Relaxed surfaces of BeCu7Ge (Cm)

Miller indices refer to the conventional cell with roughly a = 13.2 Å, b = 7.6 Å, c = 6.2 Å, beta = 90.1°. A slab's termination, or an adsorbate's site, needn't be the most stable one. Unless it was free, the lattice is the bulk crystal's, which may come from another functional.

A (001) slab (6 Be, 42 Cu and 6 Ge atoms), relaxed in r2SCAN with the first 18 atoms held:
54
Lattice="7.6105 0 0 -3.7876 6.6011 0 0 0 24.5253" pbc="T T F"
Be 6.356 0.727 11.212
Be 1.194 0.774 11.249
Cu 3.767 0.759 11.246
Cu -0.017 2.865 11.234
Cu 2.508 2.955 11.219
Cu 5.039 2.956 11.246
Cu 1.33 5.19 11.234
Be 3.746 5.18 11.249
Ge -1.326 5.176 11.259
Cu -0.045 1.453 13.266
Cu 2.457 1.484 13.294
Ge 5.031 1.494 13.306
Cu 3.759 3.732 13.294
Cu -2.595 5.91 13.284
Cu 2.54 5.917 13.266
Cu -1.307 3.697 13.361
Ge 1.235 3.692 13.355
Cu -0.034 5.895 13.361
Ge 5.056 1.479 6.969
Ge 1.249 3.684 7.041
Cu 2.508 1.475 7.137
Cu 3.792 3.692 7.137
Cu -0.023 1.463 7.173
Cu -1.293 3.686 7.166
Cu -2.56 5.89 7.233
Cu -0.018 5.888 7.166
Cu 2.543 5.893 7.173
Cu 2.494 0.046 9.223
Cu 5.068 0.047 9.234
Cu 1.251 2.197 9.222
Cu 3.796 2.209 9.189
Cu 6.304 2.182 9.234
Cu -0.004 4.41 9.217
Cu 2.54 4.423 9.222
Cu 5.024 4.415 9.223
Cu 7.574 0.021 9.345
Cu 2.449 0.024 15.391
Cu 5.031 0.042 15.418
Cu 7.561 0.029 15.427
Cu 1.218 2.203 15.416
Cu 3.76 2.23 15.405
Cu 6.29 2.216 15.418
Cu 2.518 4.448 15.416
Cu 5.021 4.465 15.391
Cu -0.062 4.443 15.47
Be 1.193 0.782 17.287
Be 6.304 0.757 17.292
Be 3.739 5.177 17.287
Cu 3.737 0.764 17.435
Cu -0.043 2.845 17.449
Cu 2.49 2.965 17.413
Cu 5.02 2.98 17.435
Cu 1.334 5.223 17.449
Ge -1.349 5.189 17.617

A (100) slab (6 Be, 42 Cu and 6 Ge atoms), relaxed in r2SCAN with the first 18 atoms held:
54
Lattice="6.1963 0 0 0 7.6282 0 0 0 26.5808" pbc="T T F"
Cu 4.175 2.543 11.424
Cu 4.175 5.086 11.424
Cu 4.161 0 11.453
Ge 0.029 3.814 12.15
Cu 0.016 1.269 12.184
Cu 0.016 6.359 12.184
Ge 2.07 0 12.925
Cu 2.125 2.544 12.922
Cu 2.125 5.084 12.922
Cu 4.185 1.24 13.667
Cu 4.19 3.814 13.656
Cu 4.185 6.388 13.667
Be 6.162 0 14.441
Cu 6.183 2.471 14.441
Cu 6.183 5.158 14.441
Cu 2.015 1.235 15.138
Ge 2.104 3.814 15.124
Cu 2.015 6.393 15.138
Cu 4.366 0 7.249
Cu 4.373 2.592 7.23
Cu 4.373 5.037 7.23
Cu 0.12 1.358 7.929
Cu 0.12 6.271 7.929
Be 0.107 3.814 8.038
Ge 2.141 0 8.286
Cu 2.127 2.603 8.462
Cu 2.127 5.025 8.462
Cu 4.197 1.307 9.304
Cu 4.29 3.814 9.303
Cu 4.197 6.322 9.304
Cu 0.002 0 10.034
Be 0.051 2.536 10.005
Be 0.051 5.092 10.005
Cu 2.069 1.279 10.627
Cu 2.069 6.35 10.627
Cu 2.065 3.814 10.667
Cu 4.217 0 15.873
Cu 4.179 2.502 15.902
Cu 4.179 5.126 15.902
Be 6.167 1.207 16.542
Be 6.167 6.421 16.542
Cu 6.15 3.814 16.585
Cu 2.035 2.519 17.246
Cu 2.035 5.11 17.246
Cu 1.961 0 17.263
Cu 4.063 1.252 18.071
Cu 4.063 6.376 18.071
Cu 4.012 3.814 18.163
Cu 6.077 2.511 18.649
Cu 6.077 5.117 18.649
Ge 6.059 0 18.862
Cu 1.936 1.292 19.367
Ge 1.84 3.814 19.444
Cu 1.936 6.337 19.367

A (110) slab (6 Be, 42 Cu and 6 Ge atoms), relaxed in r2SCAN with the first 18 atoms held:
54
Lattice="6.1963 0 0 -0.0471 7.6104 0 0 0 26.6134" pbc="T T F"
Cu 6.136 5.156 11.437
Be 6.137 7.572 11.447
Ge 6.178 2.5 11.451
Cu 4.128 1.234 12.188
Cu 4.143 3.803 12.206
Cu 4.115 6.373 12.182
Cu 2.078 2.532 12.938
Ge 2.057 5.074 12.942
Cu 1.98 7.597 12.902
Cu 6.165 1.254 13.671
Cu 6.107 6.334 13.672
Cu 6.136 3.809 13.762
Cu 4.138 2.522 14.439
Cu 4.115 5.06 14.448
Cu 4.067 7.596 14.403
Ge 2.023 1.259 15.141
Cu 1.968 3.793 15.181
Cu 1.98 6.295 15.151
Cu 6.045 2.474 7.349
Cu 6.036 0.013 7.417
Cu 6.036 5.146 7.374
Cu 4.049 3.78 7.836
Cu 3.995 6.355 7.836
Cu 4.023 1.257 7.875
Ge 2.029 5.05 8.361
Cu 1.982 0 8.532
Cu 1.997 2.479 8.505
Be 0.039 1.222 9.306
Cu -0.011 3.802 9.356
Be 6.127 6.385 9.371
Cu 4.111 2.505 9.991
Cu 4.135 5.103 9.991
Cu 4.198 7.606 10.011
Cu 2.025 1.231 10.725
Cu 2.098 3.818 10.704
Cu 1.983 6.356 10.67
Be 6.106 2.565 15.846
Be 6.126 5.058 15.862
Cu 6.12 7.549 15.919
Cu 4.201 1.284 16.644
Cu 4.185 3.801 16.588
Cu 4.082 6.291 16.585
Cu 2.082 0.007 17.309
Cu 1.944 2.529 17.264
Cu 1.891 5.044 17.304
Be 6.103 3.734 17.915
Cu 0.037 1.336 18.187
Ge 6.093 6.255 18.261
Cu 4.171 2.56 18.758
Cu 4.068 5.002 18.764
Cu 4.132 7.592 18.795
Cu 1.995 3.731 19.357
Cu 2.078 6.337 19.411
Ge 2.248 1.266 19.557

A (201) slab (9 Be, 63 Cu and 9 Ge atoms), relaxed in r2SCAN with the first 27 atoms held:
81
Lattice="7.6282 0 0 -3.8141 9.0102 0 0 0 27.2461" pbc="T T F"
Ge 0 3.235 11.632
Cu 2.545 3.219 11.599
Cu 5.083 3.219 11.599
Cu -2.505 6.707 12.116
Cu 2.505 6.707 12.116
Cu 0 6.661 12.189
Cu 1.27 1.239 12.637
Cu 6.358 1.239 12.637
Ge 3.814 1.275 12.595
Be -1.268 4.838 13.136
Be 1.268 4.838 13.136
Cu 3.814 4.827 13.085
Cu -1.24 8.3 13.634
Cu 1.24 8.3 13.634
Cu 3.814 8.305 13.645
Cu 0 2.907 14.11
Cu 2.515 2.897 14.115
Cu 5.113 2.897 14.115
Cu -2.471 6.37 14.567
Be 0 6.385 14.551
Cu 2.471 6.37 14.567
Cu 3.814 0.924 15.128
Cu 1.271 0.936 15.158
Cu 6.357 0.936 15.158
Ge 3.814 4.426 15.647
Cu -1.235 4.477 15.572
Cu 1.235 4.477 15.572
Ge 0 7.59 7.105
Cu -2.451 7.615 7.235
Cu 2.451 7.615 7.235
Cu 1.316 1.752 7.682
Cu 6.312 1.752 7.682
Cu 3.814 1.672 7.867
Ge 3.814 5.563 7.904
Cu -1.26 5.522 8.072
Cu 1.26 5.522 8.072
Cu 0 0.01 8.67
Be -1.243 8.98 8.714
Be 1.243 8.98 8.714
Cu 0 3.533 8.929
Cu 2.561 3.549 8.942
Cu 5.067 3.549 8.942
Cu -2.518 7.075 9.648
Cu 0 7.101 9.641
Cu 2.518 7.075 9.648
Cu 1.357 1.643 10.071
Cu 6.271 1.643 10.071
Be 3.814 1.684 10.11
Cu 3.814 5.105 10.532
Cu -1.276 5.116 10.599
Cu 1.276 5.116 10.599
Cu -1.244 8.715 11.06
Cu 1.244 8.715 11.06
Ge 3.814 8.671 11.139
Cu -1.269 7.989 16.136
Cu 1.269 7.989 16.136
Ge 3.814 8.009 16.158
Cu 0 2.456 16.724
Cu 2.498 2.5 16.657
Cu 5.13 2.5 16.657
Cu -2.53 6.014 17.133
Ge 0 6.034 17.104
Cu 2.53 6.014 17.133
Be 1.315 0.614 17.619
Cu 3.814 0.591 17.582
Be 6.314 0.614 17.619
Cu 3.814 4.081 18.221
Cu -1.243 4.049 18.269
Cu 1.243 4.049 18.269
Cu 3.814 7.668 18.622
Cu -1.266 7.672 18.7
Cu 1.266 7.672 18.7
Be 0 2.12 19.016
Cu 2.511 2.183 19.111
Cu 5.117 2.183 19.111
Cu 0 5.721 19.594
Cu 2.551 5.731 19.56
Cu 5.077 5.731 19.56
Cu 1.229 0.331 19.908
Cu 6.399 0.331 19.908
Ge 3.814 0.308 20.144
